Relaxed structures from a DFT study of interstitial B inside the layer in free-standing monolayer 2H-WSe2

They can include metastable forms and reference structures, such as a clean host or a free molecule. Learned potentials proposed many of the starting structures, and made any amorphous part.

A slab (BSe72W36, net moment 1 μB), relaxed in rev-vdW-DF2:
109
Lattice="19.8263 0 0 -9.9132 17.1701 0 0 0 19" pbc="T T F"
Se 0 2.089 7.706
Se 3.285 1.927 7.825
Se 6.597 1.901 7.823
Se 9.913 1.9 7.819
Se 13.229 1.901 7.823
Se 16.541 1.927 7.825
Se -1.663 4.829 7.818
Se 1.663 4.829 7.819
Se 4.954 4.772 7.816
Se 8.259 4.754 7.818
Se 11.567 4.754 7.818
Se 14.872 4.772 7.816
Se -3.304 7.649 7.813
Se 3.303 7.649 7.813
Se 6.603 7.613 7.816
Se 9.913 7.606 7.818
Se 13.223 7.613 7.816
Se 0 7.663 7.814
Se -4.947 10.476 7.817
Se -1.651 10.505 7.816
Se 1.65 10.505 7.816
Se 4.946 10.477 7.817
Se 8.246 10.451 7.819
Se 11.58 10.451 7.819
Se -6.565 13.3 7.759
Se 6.564 13.3 7.759
Se 9.913 13.25 7.815
Se -3.304 13.357 7.825
Se 0 13.36 7.816
Se 3.304 13.357 7.825
Se -4.977 16.21 7.822
Se -1.657 16.216 7.818
Se 1.657 16.216 7.818
Se 4.976 16.21 7.822
Se -8.293 16.219 7.867
Se 8.292 16.219 7.867
W 3.296 0.013 9.5
W 16.53 0.013 9.5
W 0 0.373 9.5
W -1.626 2.927 9.5
W 1.625 2.927 9.5
W 4.945 2.87 9.5
W 8.258 2.851 9.5
W 11.568 2.851 9.5
W 14.881 2.87 9.5
W 6.607 5.711 9.5
W 9.913 5.703 9.5
W 13.219 5.711 9.5
W -3.317 5.753 9.5
W 0 5.769 9.5
W 3.317 5.753 9.5
W -1.653 8.603 9.5
W 1.653 8.603 9.5
W 4.954 8.577 9.5
W 8.254 8.552 9.5
W 11.572 8.552 9.5
W 14.872 8.577 9.5
W -6.592 11.428 9.5
W -3.303 11.444 9.5
W 3.303 11.444 9.5
W 6.591 11.429 9.5
W 9.913 11.369 9.5
W 0 11.457 9.5
W -8.152 14.165 9.5
W 8.151 14.165 9.5
W -4.98 14.286 9.5
W -1.648 14.312 9.5
W 1.648 14.312 9.5
W 4.98 14.286 9.5
B 9.914 15.482 9.5
W -3.315 17.159 9.5
W 0 17.166 9.5
W 3.315 17.16 9.5
Se -8.293 16.219 11.133
Se 8.292 16.219 11.133
Se 3.285 1.927 11.175
Se 6.597 1.901 11.177
Se 9.913 1.9 11.181
Se 13.229 1.901 11.177
Se 16.541 1.927 11.175
Se -1.663 4.829 11.182
Se 1.663 4.829 11.181
Se 4.954 4.772 11.184
Se 8.259 4.754 11.182
Se 11.567 4.754 11.182
Se 14.872 4.772 11.184
Se -3.303 7.649 11.187
Se 3.303 7.649 11.187
Se 6.603 7.613 11.184
Se 9.913 7.606 11.182
Se 13.223 7.613 11.184
Se 0 7.663 11.186
Se -4.947 10.476 11.183
Se -1.651 10.505 11.184
Se 1.65 10.505 11.184
Se 4.946 10.477 11.183
Se 8.246 10.451 11.181
Se 11.58 10.451 11.181
Se -6.564 13.3 11.241
Se 6.564 13.3 11.241
Se 9.913 13.25 11.185
Se -3.304 13.357 11.175
Se 0 13.36 11.184
Se 3.304 13.357 11.175
Se -4.977 16.21 11.177
Se -1.657 16.216 11.181
Se 1.657 16.216 11.181
Se 4.976 16.21 11.177
Se 0 2.089 11.294

A slab (BSe72W36, charge -1), relaxed in rev-vdW-DF2:
109
Lattice="19.8263 0 0 -9.9132 17.1701 0 0 0 19" pbc="T T F"
Se 0.001 2.013 7.725
Se -6.515 13.299 7.725
Se 6.517 13.3 7.725
Se 3.3 1.918 7.825
Se 6.606 1.904 7.824
Se 9.914 1.906 7.82
Se 13.222 1.904 7.824
Se 16.528 1.919 7.824
Se -1.658 4.792 7.822
Se 1.659 4.792 7.822
Se 4.958 4.772 7.818
Se 8.262 4.768 7.82
Se 11.566 4.768 7.82
Se 14.87 4.773 7.818
Se -3.298 7.633 7.814
Se 0.001 7.637 7.816
Se 3.3 7.633 7.814
Se 6.606 7.627 7.818
Se 9.914 7.634 7.824
Se 13.222 7.627 7.818
Se -4.938 10.474 7.822
Se -1.645 10.488 7.816
Se 1.647 10.488 7.816
Se 4.94 10.474 7.822
Se 8.249 10.49 7.824
Se 11.579 10.49 7.825
Se -3.28 13.347 7.822
Se 0.001 13.346 7.814
Se 3.282 13.347 7.822
Se -4.948 16.204 7.825
Se -1.647 16.213 7.818
Se 1.649 16.213 7.818
Se 4.949 16.204 7.824
Se 9.914 13.338 7.86
Se -8.247 16.222 7.86
Se 8.248 16.223 7.859
W 3.325 0.01 9.5
W 16.502 0.01 9.5
W 0.001 0.253 9.5
W -1.624 2.884 9.5
W 1.625 2.884 9.5
W 4.955 2.87 9.5
W 8.262 2.86 9.5
W 11.566 2.86 9.5
W 14.872 2.87 9.5
W -3.31 5.737 9.5
W 0.001 5.741 9.5
W 3.311 5.737 9.5
W 6.609 5.722 9.5
W 9.914 5.722 9.5
W 13.219 5.722 9.5
W -4.946 8.57 9.5
W -1.648 8.585 9.5
W 1.65 8.585 9.5
W 4.947 8.571 9.5
W 8.252 8.581 9.5
W 11.576 8.58 9.5
W -3.287 11.436 9.5
W 0.001 11.442 9.5
W 3.289 11.436 9.5
W 9.914 11.422 9.5
W -6.573 11.457 9.5
W 6.575 11.458 9.5
W -8.039 14.179 9.5
W 8.041 14.18 9.5
W -4.948 14.271 9.5
W -1.635 14.305 9.5
W 1.637 14.305 9.5
W 4.95 14.271 9.5
B 9.915 15.26 9.5
W -3.296 17.162 9.5
W 0.001 17.168 9.5
W 3.297 17.162 9.5
Se 9.914 13.338 11.14
Se -8.247 16.222 11.14
Se 8.248 16.223 11.141
Se 3.3 1.918 11.176
Se 6.606 1.904 11.177
Se 9.914 1.906 11.18
Se 13.222 1.904 11.177
Se 16.528 1.918 11.176
Se -1.658 4.792 11.178
Se 1.659 4.792 11.178
Se 4.958 4.772 11.182
Se 8.262 4.768 11.18
Se 11.566 4.768 11.18
Se 14.87 4.773 11.182
Se -3.298 7.633 11.186
Se 0.001 7.637 11.185
Se 3.3 7.633 11.186
Se 6.606 7.627 11.182
Se 9.914 7.634 11.177
Se 13.222 7.627 11.182
Se -4.938 10.474 11.178
Se -1.645 10.488 11.185
Se 1.647 10.488 11.185
Se 4.94 10.475 11.178
Se 8.249 10.49 11.176
Se 11.579 10.49 11.176
Se -3.28 13.347 11.178
Se 0.001 13.346 11.186
Se 3.282 13.347 11.178
Se -4.948 16.204 11.176
Se -1.647 16.213 11.182
Se 1.649 16.213 11.182
Se 4.95 16.204 11.176
Se 0.001 2.013 11.275
Se -6.515 13.299 11.275
Se 6.517 13.3 11.275
